Relaxed structures: amorphous SiO2/HfO2 with an oxide layer of 75% Ge and 25% Tc

Each slab has the added oxide between SiO2 below and HfO2 above. Learned potentials melted, quenched and relaxed it. DFT then relaxed only its middle, for up to 12 steps.

A slab (Ge6Hf24O115Si24Tc2), relaxed in r2SCAN:
171
Lattice="10.5 0 0 0 10.5 0 0 0 30" pbc="T T F"
O 1.223 1.496 5.395
O 0.797 4.043 5.387
O 8.543 4.627 5.363
O 10.306 6.548 5.385
O 5.775 4.204 5.624
O 3.434 2.932 5.679
O 0.224 9.252 5.723
Si 10.056 5 5.868
Si 1.808 2.898 6.003
Si 1.114 0.074 6.176
Si 7.151 4.893 6.187
O 6.842 6.506 6.219
O 2.092 7.518 6.215
O 2.669 10.062 6.229
Si 0.482 7.724 6.268
O 4.549 8.046 6.525
Si 4.738 3.371 6.581
Si 3.081 8.616 6.863
Si 5.918 7.465 7.156
O 5.706 2.26 7.352
O 0.391 0.531 7.544
O 10.038 4.964 7.499
O 1.788 3.089 7.641
O 7.397 4.171 7.634
O 6.677 8.809 7.638
O 8.363 1.619 7.729
O 4.088 4.281 7.778
O 0.072 7.45 7.843
Si 7.131 2.637 8.119
Si 9.507 0.617 8.351
O 5.611 6.534 8.449
O 2.691 8.867 8.429
Si 2.647 4.184 8.513
O 1.87 5.605 8.503
Si 0.286 5.98 8.524
O 8.942 9.605 8.456
Si 7.537 9.067 8.984
O 7.832 7.538 9.491
O 6.86 2.378 9.692
Si 6.639 6.484 9.709
O 10.018 1.173 9.797
O 7.261 5.045 9.944
O 2.581 3.677 10.026
Si 2.979 8.591 10.002
O 10.331 6.061 10.07
O 6.732 9.8 10.18
O 3.411 7.046 10.308
O 4.141 9.602 10.545
O 9.275 3.594 10.725
O 1.58 8.754 10.764
Si 9.649 2.061 11.085
O 5.871 6.894 11.065
Si 8.047 4.525 11.241
Si 6.898 2.067 11.293
O 9.64 8.398 11.257
Si 5.527 10.005 11.28
Si 4.381 6.405 11.429
Si 9.836 6.799 11.429
O 4.374 4.784 11.469
Si 3.031 3.872 11.554
O 5.674 1.087 11.666
O 8.314 1.362 11.703
O 7.007 3.536 12.032
O 8.627 5.843 11.999
Ge 0.511 9.313 12.035
O 0.367 2.157 12.115
O 3.064 2.347 12.081
O 1.742 0.046 12.524
O 2.074 4.738 12.531
O 0.42 6.829 12.694
O 5.615 9.187 12.696
Si 1.761 1.638 12.764
O 4.027 7.036 12.862
O 10.043 9.578 13.453
Ge 1.23 5.672 13.723
Si 4.807 8.191 13.704
O 1.859 2.203 14.274
O 3.595 8.997 14.444
O 0.263 4.497 14.607
O 5.707 7.42 14.783
O 4.636 2.163 14.879
O 7.959 0.393 15.04
O 2.009 6.618 14.988
Hf 9.101 9.293 15.108
O 8.405 7.453 15.281
Ge 0.903 3.085 15.448
Ge 2.475 8.223 15.537
O 0.985 9.234 15.652
O 0.046 1.575 15.948
Ge 6.872 7.059 16.044
O 2.897 0.797 16.301
O 5.557 0.085 16.424
Tc 4.488 1.457 16.372
Hf 8.328 1.55 16.564
Ge 0.721 0.116 16.735
O 6.511 2.525 16.724
O 9.224 3.453 16.715
O 1.816 3.537 16.834
O 6.591 5.511 16.8
O 9.515 10.152 16.957
O 3.126 8.282 17.118
O 6.787 8.362 17.203
O 4.228 2.78 17.702
Hf 6.065 3.966 18.022
O 1.409 0.289 18.319
O 7.595 0.713 18.349
Hf 9.592 4.333 18.404
O 4.344 5.179 18.539
O 8.477 6.307 18.543
Hf 6.101 9.67 18.456
O 4.3 0.208 18.555
Hf 2.598 4.136 18.571
O 0.914 5.337 18.559
O 0.919 8.243 18.812
Hf 2.753 9.102 18.928
O 7.828 3.571 19.041
O 4.786 8.267 19.21
O 10.247 2.682 19.293
O 2.54 2.583 19.836
O 7.247 8.328 19.776
O 5.78 2.763 19.854
Hf 0.822 1.239 20.056
Hf 4.292 1.495 20.067
Hf 7.751 1.706 20.05
Hf 4.38 6.535 20.077
Hf 0.915 6.754 20.052
Tc 8.135 6.908 20.145
O 6.394 5.869 20.44
O 2.719 7.724 20.405
O 6.178 0.271 20.483
O 9.532 0.455 20.55
O 2.65 5.289 20.489
O 9.576 5.368 20.545
O 2.606 0.071 20.568
O 9.553 7.843 20.594
O 0.893 1.362 22.177
O 4.4 1.359 22.172
O 7.905 1.359 22.172
O 0.903 6.614 22.186
O 4.409 6.614 22.177
O 7.904 6.612 22.181
O 0.9 4.088 22.375
O 4.404 4.085 22.363
O 7.903 4.084 22.372
O 0.898 9.334 22.378
O 4.399 9.334 22.371
O 7.903 9.331 22.373
Hf 2.654 5.204 22.662
Hf 6.154 5.203 22.66
Hf 9.651 5.204 22.668
Hf 6.152 10.447 22.655
Hf 2.649 10.451 22.66
Hf 9.649 10.451 22.661
Hf 0.899 2.616 23.762
Hf 4.402 2.616 23.754
Hf 7.9 2.611 23.758
Hf 0.9 7.867 23.771
Hf 4.402 7.865 23.764
Hf 7.901 7.864 23.768
O 2.649 1.324 24.128
O 6.152 1.32 24.124
O 9.647 1.321 24.135
O 2.659 6.572 24.136
O 6.152 6.57 24.137
O 9.65 6.572 24.143
O 2.654 3.764 24.184
O 6.148 3.762 24.184
O 9.649 3.763 24.192
O 2.651 9.015 24.192
O 6.151 9.013 24.188
O 9.649 9.015 24.196

A slab (Ge6Hf24O115Si24Tc2), relaxed in r2SCAN:
171
Lattice="10.5 0 0 0 10.5 0 0 0 30" pbc="T T F"
O 5.078 5.465 5.315
O 4.267 8.167 5.261
O 4.216 2.88 5.39
O 3.462 0.288 5.504
O 9.48 2.924 5.702
O 1.594 2.156 5.784
O 6.843 3.628 5.754
Si 5.203 6.975 5.94
O 1.657 8.867 5.9
Si 5.261 3.991 6.015
O 6.788 7.422 6.043
Si 3.259 9.254 6.012
O 10.28 0.239 6.137
Si 3.172 1.799 6.061
O 8.656 5.58 6.224
Si 0.085 1.847 6.333
Si 8.335 3.964 6.328
O 9.494 8.159 6.273
Si 0.212 9.227 6.624
Si 8.275 7.118 6.705
O 4.516 6.729 7.38
O 4.916 3.97 7.627
O 3.715 9.208 7.582
O 3.427 1.845 7.672
O 0.013 2.103 7.934
O 8.313 3.641 7.909
O 0.502 9.185 8.242
O 8.092 7.309 8.325
Si 3.869 7.798 8.38
Si 4.4 2.756 8.6
Si 9.313 2.744 8.802
O 2.362 7.375 8.808
O 5.733 1.923 8.995
Si 1.097 8.165 9.333
O 10.463 7.054 9.576
O 8.284 1.839 9.695
O 9.82 3.948 9.759
Si 8.882 7.315 9.773
O 4.668 7.721 9.804
O 3.622 3.021 9.974
Si 6.804 2.433 10.118
O 6.814 4.055 10.331
O 8.828 8.731 10.572
O 1.672 9.029 10.559
O 1.133 2.544 10.694
O 8.354 6.14 10.724
Si 0.236 3.837 11.045
Si 2.67 2.418 11.146
O 1.189 5.113 11.234
Si 4.633 7.119 11.322
Si 7.189 5.249 11.375
O 2.701 0.831 11.495
O 6.315 1.941 11.581
O 5.956 6.253 11.603
O 3.423 6.124 11.742
Si 1.604 10.125 11.735
Si 9.133 9.568 11.938
O 0.019 10.452 11.88
O 7.898 0.065 12.054
Si 2.398 5.029 12.31
O 4.502 8.389 12.324
O 2.947 3.484 12.354
O 9.984 3.572 12.43
Si 7.096 1.223 12.788
O 7.683 4.672 12.826
O 2.114 9.392 13.08
O 9.116 8.631 13.248
Si 8.786 3.674 13.488
O 8.171 2.174 13.619
Si 3.518 8.746 13.555
O 1.75 5.272 13.783
O 6.181 0.803 14.011
O 3.13 7.445 14.427
O 4.283 9.689 14.579
Ge 1.644 6.653 14.813
O 0.107 7.461 14.759
O 9.35 4.05 14.963
Tc 9.073 8.443 15.195
O 8.424 10.112 15.215
O 7.786 7.399 15.267
Hf 7.078 1.117 15.744
O 6.569 3.11 15.668
O 0.728 2.135 16.096
O 5.181 5.337 16.324
Ge 4.139 9.919 16.274
Ge 9.841 3.173 16.417
O 2.699 0.38 16.464
O 1.756 6.411 16.513
O 5.662 0.162 16.644
O 9.505 8.565 16.903
O 8.639 1.981 17.018
Tc 6.166 4.199 17.043
O 7.716 4.969 17.225
O 4.069 8.401 17.236
Ge 1.55 1.305 17.423
Ge 3.024 6.916 17.57
O 5.211 2.737 17.741
O 10.264 4.167 17.771
O 3.448 5.387 18.229
O 0.341 0.467 18.451
O 2.277 2.5 18.507
O 6.015 4.673 18.961
O 7.944 7.14 19.011
O 2.423 7.741 18.995
O 2.895 0.05 19.131
O 8.203 0.024 19.053
Hf 9.242 5.375 19.115
O 10.439 7.042 19.052
O 5.36 0.019 19.172
Hf 9.263 8.698 19.192
Hf 9.262 1.746 19.252
Hf 4.197 1.779 19.262
O 8.32 3.498 19.34
O 5.009 7.06 19.459
Hf 4.165 8.925 19.612
Ge 4.379 5.347 19.789
O 3.827 3.655 20.046
O 0.445 5.057 20.367
O 0.391 2.004 20.498
Hf 1.822 3.546 20.496
O 0.296 9.027 20.534
Hf 6.803 0.094 20.617
Hf 1.516 0.18 20.574
O 5.761 1.964 20.624
Hf 1.346 7.092 20.567
Hf 6.81 3.694 20.671
Hf 6.713 7.101 20.668
O 8.193 5.441 21.006
O 2.879 5.662 20.962
O 8.174 8.797 20.996
O 5.662 8.884 21.019
O 2.901 1.709 21.098
O 8.232 1.688 21.064
O 2.829 8.891 21.135
O 5.597 5.346 21.199
O 1.766 0.117 22.721
O 7.015 0.114 22.722
O 1.766 3.615 22.723
O 7.013 3.616 22.723
O 1.765 7.116 22.721
O 7.016 7.112 22.721
O 4.293 0.117 22.922
O 9.545 0.113 22.921
O 4.293 3.619 22.922
O 9.543 3.611 22.922
O 4.294 7.117 22.92
O 9.544 7.114 22.919
Hf 3.183 1.867 23.206
Hf 8.432 1.862 23.207
Hf 3.182 5.368 23.207
Hf 8.433 5.363 23.206
Hf 3.183 8.865 23.206
Hf 8.434 8.864 23.206
Hf 0.521 0.112 24.309
Hf 5.768 0.115 24.309
Hf 0.519 3.611 24.309
Hf 5.768 3.616 24.31
Hf 0.518 7.112 24.308
Hf 5.771 7.114 24.308
O 1.817 1.863 24.679
O 4.623 1.868 24.735
O 7.063 1.864 24.678
O 9.875 1.861 24.734
O 1.817 5.366 24.68
O 4.626 5.368 24.733
O 7.067 5.367 24.681
O 9.876 5.362 24.731
O 1.817 8.864 24.679
O 4.625 8.865 24.733
O 7.066 8.867 24.678
O 9.875 8.862 24.733

A slab (Ge6Hf24O115Si24Tc2), relaxed in r2SCAN:
171
Lattice="10.5 0 0 0 10.5 0 0 0 30" pbc="T T F"
O 6.141 0.869 5.222
O 4.824 8.987 5.343
O 6.362 3.542 5.449
O 5.346 5.989 5.401
O 8.602 1.873 5.509
O 3.577 0.885 5.843
Si 7.016 2.098 5.849
Si 4.957 0.007 5.95
O 0.947 1.643 5.983
O 10.083 3.88 5.972
O 9.335 6.486 6.033
Si 5.143 7.518 6.01
O 1.465 5.712 6.077
Si 9.977 2.309 6.318
Si 5.979 4.816 6.379
Si 10.425 5.354 6.529
O 6.708 7.78 6.491
O 1.809 9.721 6.635
Si 2.174 0.802 6.663
Si 7.979 6.825 6.909
O 3.753 7.246 6.873
O 7.331 5.355 7.098
Si 2.366 6.455 7.227
O 6.782 2.084 7.462
O 5.356 10.391 7.548
O 5.014 4.557 7.659
O 1.222 7.476 7.773
O 9.706 1.882 7.864
Si 1.21 9.049 7.982
O 10.347 5.186 8.144
O 8.545 7.534 8.228
Si 6.513 0.741 8.319
O 2.41 1.189 8.259
O 10.334 9.829 8.258
O 7.905 10.429 8.338
O 2.702 5.34 8.354
Si 9.359 0.531 8.699
Si 4.13 4.897 8.975
O 2.156 9.333 9.258
Si 2.404 0.371 9.675
O 6.099 1.203 9.825
O 3.664 3.555 9.767
Si 10.374 5.348 9.75
Si 8.204 7.378 9.795
O 6.596 7.644 9.932
O 5.156 5.675 9.975
O 8.919 5.959 10.207
O 9.252 0.892 10.262
O 1.129 6.25 10.333
O 3.751 0.475 10.496
O 0.077 3.911 10.467
O 3.605 7.484 10.479
O 1.24 0.814 10.688
Si 5.218 7.163 10.673
O 8.937 8.441 10.761
Si 5.093 1.106 11.1
Si 2.481 6.545 11.209
Si 3.483 3.574 11.379
Si 10.33 0.83 11.457
O 3.29 5.189 11.72
O 4.696 2.545 11.826
O 2.097 3.029 11.993
Si 0.546 3.525 11.976
O 5.661 0.022 12.16
O 5.453 7.769 12.174
O 10.229 2.173 12.377
Si 9.088 8.738 12.353
O 10.079 10.03 12.383
O 1.922 7.269 12.54
O 0.283 4.806 12.944
Si 6.008 9.129 12.93
O 7.624 9.01 12.979
O 9.719 7.488 13.193
Ge 0.62 6.469 13.396
O 5.384 9.185 14.422
O 8.433 2.594 14.788
O 9.082 10.458 14.764
O 1.258 6.308 15.002
O 3.05 0.231 15.055
O 0.66 1.833 15.231
Tc 9.404 1.426 15.484
Ge 4.241 9.575 15.679
O 3.395 8.046 16.02
Ge 2.208 1.398 16.053
O 3.017 2.936 16.172
O 9.204 6.649 16.204
Ge 1.819 7.415 16.22
O 0.52 8.718 16.255
O 5.807 2.663 16.607
O 8.394 9.016 16.982
O 8.909 1.239 17.129
O 4.966 10.158 17.117
Tc 9.639 7.924 17.177
Ge 4.255 3.316 17.355
O 4.758 4.989 17.401
O 1.671 0.788 17.545
O 8.463 4.088 17.52
Ge 7.11 3.048 17.662
O 1.175 6.724 17.689
O 4.165 2.055 18.715
O 9.402 7.125 18.823
O 7.011 1.671 18.89
O 10.189 9.473 18.927
O 3.075 4.184 18.992
Hf 5.056 0.122 19.07
O 6.548 4.098 19.09
O 6.86 9.602 19.122
O 6.692 6.648 19.154
O 10.318 4.65 19.296
Hf 8.352 5.287 19.299
O 3.325 6.83 19.256
O 3.187 9.82 19.251
Hf 1.32 0.174 19.39
O 10.191 1.564 19.421
Hf 1.64 5.516 19.384
Hf 4.951 5.535 19.378
Hf 8.529 0.235 19.462
Hf 3.326 2.849 20.596
Hf 6.749 8.096 20.612
Hf 6.65 2.767 20.716
Hf 10.338 3.077 20.689
Hf 10.149 8.077 20.657
Hf 3.27 8.257 20.662
O 5.045 9.243 20.72
O 8.422 3.911 20.792
O 4.93 4.064 20.9
O 1.369 9.192 20.863
O 8.541 9.248 20.923
O 5.03 1.422 21.009
O 1.727 1.454 20.955
O 1.615 4.012 20.95
O 1.314 6.688 20.99
O 8.247 1.36 21.125
O 8.534 6.639 21.076
O 5.024 6.78 21.13
O 3.228 2.587 22.747
O 6.736 2.584 22.746
O 10.234 2.585 22.749
O 3.228 7.836 22.744
O 6.736 7.835 22.741
O 10.233 7.834 22.744
O 3.236 0.062 22.938
O 6.737 0.059 22.939
O 10.237 0.058 22.938
O 3.236 5.31 22.939
O 6.738 5.308 22.933
O 10.239 5.306 22.939
Hf 1.486 1.179 23.231
Hf 4.987 1.177 23.23
Hf 8.488 1.176 23.231
Hf 1.486 6.427 23.23
Hf 4.988 6.426 23.225
Hf 8.489 6.425 23.226
Hf 3.236 3.844 24.33
Hf 6.738 3.842 24.326
Hf 10.237 3.841 24.333
Hf 3.235 9.093 24.328
Hf 6.737 9.089 24.326
Hf 10.236 9.089 24.328
O 8.487 2.549 24.701
O 1.485 2.551 24.703
O 4.986 2.552 24.698
O 1.484 7.801 24.699
O 4.987 7.8 24.693
O 8.486 7.798 24.696
O 1.489 4.993 24.76
O 4.989 4.992 24.753
O 8.486 4.992 24.755
O 1.488 10.242 24.757
O 4.986 10.241 24.756
O 8.487 10.239 24.758

A slab (Ge6Hf24O115Si24Tc2), relaxed in r2SCAN:
171
Lattice="10.5 0 0 0 10.5 0 0 0 30" pbc="T T F"
O 1.266 4.502 5.259
O 9.204 5.132 5.436
O 0.423 7.21 5.367
O 2.024 1.841 5.584
O 6.231 4.824 5.624
O 7.524 7.031 5.692
O 1.295 9.807 5.652
Si 0.225 5.643 5.823
O 9.134 9.117 5.807
O 6.347 9.361 5.774
O 3.734 3.728 5.968
Si 7.704 5.474 6.03
Si 2.143 3.384 6.088
Si 0.193 8.676 6.092
O 3.873 10.435 6.176
Si 2.305 0.413 6.318
Si 7.675 8.526 6.254
Si 4.957 4.532 6.652
Si 5.14 9.681 6.849
O 4.251 5.845 7.291
O 0.579 5.734 7.417
O 1.551 3.405 7.63
O 7.866 5.01 7.579
O 4.654 8.32 7.588
O 0.396 8.59 7.684
O 2.048 0.667 7.901
O 5.615 3.677 7.869
O 7.579 8.41 7.879
O 5.914 10.472 8.051
O 7.849 2.363 8.318
Si 7.139 3.821 8.398
Si 4.088 7.032 8.378
Si 1.022 4.642 8.542
O 2.556 7.418 8.728
Si 7.001 9.549 8.874
Si 1.189 8.236 9.032
O 8.343 10.381 9.038
O 10.288 1.417 9.204
Si 1.247 0.71 9.273
Si 8.675 1.392 9.358
O 10.163 4.352 9.54
O 2.188 4.9 9.671
O 4.955 6.905 9.709
O 1.315 9.67 9.82
O 7.467 4.354 9.921
O 0.333 7.281 9.972
O 2.169 1.709 10.113
O 6.612 8.889 10.276
Si 8.921 4.607 10.643
O 8.102 1.561 10.859
Si 5.475 7.923 10.86
Si 2.342 4.902 11.307
O 9.081 6.086 11.309
O 4.34 8.938 11.415
Si 0.013 6.826 11.479
Si 2.374 1.858 11.686
O 3.699 5.662 11.748
O 1.101 5.711 11.95
O 2.469 3.436 11.974
O 8.877 3.648 11.981
O 5.975 6.911 12.025
O 3.701 1.013 12.068
Si 8.224 2.194 12.342
O 1.099 1.182 12.386
O 0.075 8.099 12.472
Si 3.952 9.995 12.586
Si 4.841 6.051 12.804
O 6.795 2.077 13.126
O 9.205 1.396 13.32
O 2.638 9.385 13.268
O 5.212 10.186 13.626
Si 0.226 1.167 13.75
Ge 1.076 8.8 13.724
O 5.375 4.897 13.75
O 4.195 7.233 13.813
Ge 5.821 1.2 14.313
O 0.304 10.185 14.418
O 0.774 2.298 14.716
O 4.531 2.277 14.716
O 1.281 7.571 14.906
O 2.731 4.63 15.144
O 6.595 8.207 15.07
Tc 5.013 7.747 15.339
Hf 4.515 4.112 15.374
O 8.491 3.591 15.591
O 6.542 0.946 15.915
O 4.116 8.991 16.018
Hf 1.289 3.567 16.103
O 5.023 6.264 16.229
O 8.726 9.929 16.333
O 0.337 5.318 16.355
Ge 1.134 6.836 16.458
O 7.725 5.977 16.751
O 6.004 3.805 16.881
Tc 7.69 4.293 16.89
Ge 7.223 10.448 17.165
O 2.907 3.034 17.309
O 2.631 7.024 17.294
O 0.077 2.7 17.412
O 10.486 7.806 17.485
Ge 9.72 9.386 17.616
O 6.304 9.083 17.765
O 0.172 0.017 18.527
O 8.335 3.747 18.452
O 8.009 0.814 18.612
Ge 3.001 2.286 18.899
O 8.627 8.765 18.909
Hf 9.826 2.031 18.984
O 4.913 6.114 19.037
O 4.316 1.169 19.057
O 1.137 5.903 19.195
Hf 3.01 7.144 19.235
Hf 6.433 7.598 19.21
O 8.216 6.371 19.345
O 1.418 1.821 19.607
O 4.369 8.584 19.619
Hf 10.123 7.384 19.694
O 1.566 8.468 19.776
O 3.161 3.69 20.045
O 9.957 3.612 20.349
O 6.484 3.705 20.378
Hf 1.09 10.27 20.546
Hf 4.815 10.334 20.519
Hf 1.244 4.598 20.628
Hf 4.907 4.823 20.607
Hf 8.144 4.778 20.561
Hf 8.195 10.116 20.585
O 6.619 8.871 20.662
O 9.838 0.94 20.966
O 2.985 6.031 21.049
O 9.919 8.899 20.998
O 2.957 0.382 21.145
O 6.527 0.821 21.097
O 10.037 5.995 21.148
O 6.448 6.153 21.113
O 1.221 4.891 22.715
O 4.725 4.883 22.718
O 8.221 4.887 22.715
O 1.216 10.137 22.715
O 4.723 10.134 22.72
O 8.213 10.137 22.718
O 1.222 2.162 22.916
O 4.722 2.159 22.923
O 8.22 2.162 22.919
O 1.22 7.414 22.901
O 4.719 7.408 22.908
O 8.217 7.411 22.905
Hf 2.969 1.047 23.211
Hf 6.471 1.045 23.212
Hf 9.969 1.047 23.204
Hf 2.967 6.295 23.199
Hf 6.469 6.292 23.199
Hf 9.968 6.297 23.193
Hf 1.222 3.633 24.301
Hf 4.723 3.63 24.305
Hf 8.223 3.633 24.303
Hf 1.218 8.878 24.294
Hf 4.72 8.875 24.299
Hf 8.218 8.876 24.297
O 2.971 2.481 24.737
O 6.473 2.479 24.74
O 9.973 2.481 24.732
O 2.969 4.921 24.671
O 6.473 4.92 24.673
O 9.971 4.922 24.666
O 2.966 7.726 24.725
O 6.468 7.724 24.725
O 9.969 7.726 24.721
O 2.964 10.166 24.673
O 6.467 10.164 24.678
O 9.965 10.167 24.669

A slab (Ge6Hf24O115Si24Tc2), relaxed in r2SCAN:
171
Lattice="10.5 0 0 0 10.5 0 0 0 30" pbc="T T F"
O 4.432 2.27 5.17
O 1.666 3.479 5.287
O 6.175 0.134 5.456
O 9.395 3.806 5.515
O 7.003 2.709 5.588
O 8.606 9.774 5.839
Si 5.783 1.675 5.897
Si 3.135 2.977 5.903
O 7.207 5.324 6.13
O 6.801 7.912 6.112
Si 0.353 3.848 6.239
Si 7.929 3.869 6.241
O 0.163 8.031 6.162
Si 7.053 9.508 6.282
O 0.58 0.2 6.396
O 3.737 4.37 6.468
O 2.503 6.864 6.615
Si 10.016 9.482 6.579
O 2.725 1.775 6.909
O 0.433 5.36 6.855
Si 6.63 6.561 7.017
Si 0.928 6.899 7.068
Si 3.577 5.791 7.214
O 5.041 6.431 7.306
Si 1.262 1.297 7.399
O 0.365 2.667 7.385
O 5.627 1.62 7.532
O 8.175 3.65 7.828
O 6.676 9.743 7.855
O 9.646 9.429 8.147
O 7.392 6.573 8.462
Si 6.426 0.661 8.59
O 2.892 5.455 8.646
O 0.65 7.372 8.624
O 1.536 0.612 8.827
O 7.923 1.244 8.852
Si 7.949 2.822 9.226
Si 10.263 8.534 9.351
O 1.16 3.87 9.716
Si 8.23 6.535 9.85
O 5.567 0.377 9.939
Si 2.57 4.644 9.942
O 9.432 5.444 9.891
O 6.483 3.092 9.961
O 3.341 9.505 10.002
O 3.856 3.684 10.121
O 8.986 7.938 10.134
Si 1.944 10.338 10.171
O 9.177 2.987 10.272
O 0.699 9.325 10.412
Si 10.254 4.177 10.48
Si 4.747 9.748 10.804
Si 5.184 3.256 10.944
O 7.171 6.207 11.015
O 5.725 8.488 10.956
O 2.325 5.697 11.171
O 2.174 0.907 11.387
O 4.586 2.107 11.918
O 0.276 4.366 12.022
O 5.648 4.356 12.031
Ge 6.293 7.278 12.065
O 4.283 10.203 12.315
Si 3.43 1.096 12.423
Si 1.634 5.158 12.553
O 4.85 6.729 12.917
O 2.969 4.396 13.211
Ge 4.609 5.023 13.243
O 7.505 7.73 13.224
O 1.085 6.119 13.716
O 2.826 1.518 13.87
O 0.855 3.388 14.499
O 5.309 4.602 14.785
Si 7.897 7.339 14.755
O 8.853 6.045 14.943
Si 2.04 2.391 15.005
Hf 0.139 5.127 15.143
O 8.55 8.639 15.438
O 6.446 7.149 15.535
O 1.171 1.376 15.984
O 3.082 3.138 16.006
Ge 5.71 5.695 16.08
O 9.002 0.609 16.388
O 3.732 8.925 16.41
O 9.43 3.467 16.59
O 1.385 5.321 16.605
Ge 10.162 1.786 16.728
O 6.097 9.918 16.919
O 6.925 4.932 17.071
O 4.304 5.979 17.069
Hf 8.059 9.527 17.089
Hf 2.994 4.486 17.421
O 3.857 0.821 17.711
Ge 8.014 3.758 17.674
Tc 4.483 9.696 17.667
O 0.649 7.846 17.953
O 7.346 2.227 18.095
O 8.11 7.781 18.061
O 10.426 1.721 18.472
O 0.011 5.377 18.788
O 2.084 3.265 18.93
O 4.534 3.755 18.892
O 5.427 8.432 18.926
O 3.162 9.111 18.973
O 8.351 4.738 19.146
O 2.379 5.821 19.18
O 8.383 10.379 19.166
Tc 0.576 6.89 19.312
O 5.727 0.434 19.392
Si 1.076 2.102 19.489
Hf 7.494 6.729 19.537
O 5.629 6.052 19.647
Ge 7.368 1.418 19.731
Hf 4.199 1.899 19.665
Hf 3.897 7.161 19.72
O 2.178 0.956 19.788
O 9.605 7.551 20.195
O 8.65 2.348 20.54
O 6.095 2.525 20.521
O 1.721 7.753 20.497
O 0.607 2.913 20.834
Hf 5.459 4.374 20.837
Hf 9.243 4.109 20.947
Hf 2.179 4.397 20.856
O 7.293 8.198 20.933
Hf 5.681 9.507 20.897
Hf 9.001 9.489 20.884
Hf 2.318 9.701 20.887
O 3.691 3.103 21.235
O 3.799 5.653 21.347
O 4.077 8.317 21.293
O 0.35 10.252 21.253
O 4.02 0.348 21.358
O 7.381 0.25 21.41
O 7.46 5.274 21.366
O 0.423 5.44 21.357
O 2.147 4.337 23.032
O 5.646 4.339 23.029
O 9.156 4.338 23.031
O 2.148 9.587 23.03
O 5.65 9.591 23.03
O 9.156 9.587 23.031
O 2.148 1.615 23.227
O 5.644 1.618 23.224
O 9.145 1.615 23.229
O 2.144 6.865 23.23
O 5.644 6.867 23.227
O 9.142 6.864 23.229
Hf 0.396 0.502 23.514
Hf 3.896 0.503 23.514
Hf 7.394 0.505 23.515
Hf 0.393 5.752 23.517
Hf 3.893 5.754 23.516
Hf 7.392 5.754 23.517
Hf 2.147 3.088 24.616
Hf 5.645 3.089 24.614
Hf 9.148 3.089 24.615
Hf 2.145 8.339 24.616
Hf 5.645 8.34 24.616
Hf 9.145 8.338 24.616
O 0.397 1.942 25.038
O 3.897 1.943 25.04
O 7.393 1.944 25.04
O 0.398 4.383 24.991
O 3.895 4.385 24.988
O 7.396 4.383 24.986
O 0.392 7.192 25.041
O 3.896 7.194 25.041
O 7.391 7.192 25.043
O 0.397 9.632 24.988
O 3.895 9.634 24.987
O 7.397 9.634 24.985
